Relaxed surfaces of BaScYTe4 (Pnma)

Miller indices refer to the conventional cell with roughly a = 13.7 Å, b = 4.4 Å, c = 16.1 Å. A slab's termination, or an adsorbate's site, needn't be the most stable one. Unless it was free, the lattice is the bulk crystal's, which may come from another functional.

A (100) slab (4 Ba, 4 Sc, 16 Te and 4 Y atoms), relaxed in r2SCAN:
28
Lattice="4.397 0 0 0 15.9889 0 0 0 29.0927" pbc="T T F"
Te 3.298 2.726 8.291
Ba 1.099 5.283 8.37
Te 3.298 7.682 9.487
Te 1.099 14.739 9.679
Y 1.099 1.678 10.217
Sc 1.099 9.45 10.486
Te 3.298 11.264 10.8
Te 1.099 4.629 11.654
Y 3.298 14.265 11.687
Te 3.298 1.258 12.337
Sc 3.298 6.386 12.4
Te 1.099 8.305 13.006
Te 1.099 13.498 13.898
Ba 3.298 10.746 14.415
Ba 1.099 2.752 14.677
Te 3.298 5.504 15.194
Te 3.298 0.31 16.087
Sc 1.099 14.381 16.693
Te 1.099 9.252 16.756
Y 1.099 6.271 17.406
Te 3.298 12.623 17.439
Te 1.099 3.27 18.293
Sc 3.298 1.455 18.607
Y 3.298 9.673 18.875
Te 3.298 6.744 19.413
Te 1.099 15.676 19.606
Ba 3.298 13.278 20.723
Te 1.099 10.721 20.802

A (001) slab (4 Ba, 4 Sc, 16 Te and 4 Y atoms), relaxed in r2SCAN:
28
Lattice="4.397 0 0 0 13.6227 0 0 0 30.5088" pbc="T T F"
Te 3.298 13.498 8.007
Te 1.099 9.815 8.638
Ba 3.298 3.034 9.186
Y 3.298 8.027 9.519
Te 1.099 5.736 9.591
Sc 1.099 12.617 9.643
Te 1.099 1.545 11.18
Te 3.298 11.918 11.715
Te 3.298 7.977 12.48
Y 1.099 5.849 12.803
Sc 3.298 0.843 13.013
Te 3.298 3.866 13.683
Ba 1.099 10.374 13.945
Te 1.099 0.262 14.842
Te 1.099 7.073 15.667
Ba 1.099 3.562 16.564
Te 3.298 10.677 16.825
Sc 3.298 7.655 17.495
Y 1.099 12.66 17.705
Te 3.298 1.166 18.029
Te 3.298 5.106 18.794
Te 1.099 8.357 19.328
Sc 1.099 5.805 20.866
Te 1.099 12.548 20.918
Y 3.298 1.216 20.989
Ba 3.298 9.846 21.323
Te 1.099 3.003 21.871
Te 3.298 6.686 22.502

A (101) slab (4 Ba, 4 Sc, 16 Te and 4 Y atoms), relaxed in r2SCAN with the first 12 atoms held:
28
Lattice="4.397 0 0 0 21.0053 0 0 0 27.2899" pbc="T T F"
Te 3.298 0.038 11.691
Te 1.099 17.361 11.86
Sc 3.298 5.598 12.137
Te 3.298 13.795 12.254
Te 1.099 3.767 12.811
Y 1.099 0.814 13.739
Te 1.099 10.643 13.797
Ba 3.298 16.654 14.556
Te 3.298 6.696 14.966
Y 3.298 12.41 15.023
Te 1.099 19.262 15.402
Te 3.298 1.744 15.678
Te 3.298 8.461 8.137
Te 1.099 19.566 8.491
Te 3.298 15.662 8.812
Sc 1.099 6.781 8.865
Te 3.298 4.676 9.292
Ba 1.099 1.769 9.672
Sc 3.298 18.381 9.935
Sc 1.099 14.986 10.558
Ba 3.298 10.241 11.179
Te 1.099 7.487 11.576
Y 1.099 8.775 15.995
Te 1.099 14.277 15.976
Ba 1.099 4.217 16.213
Te 3.298 10.225 17.359
Y 3.298 20.433 17.51
Te 1.099 0.484 19.115
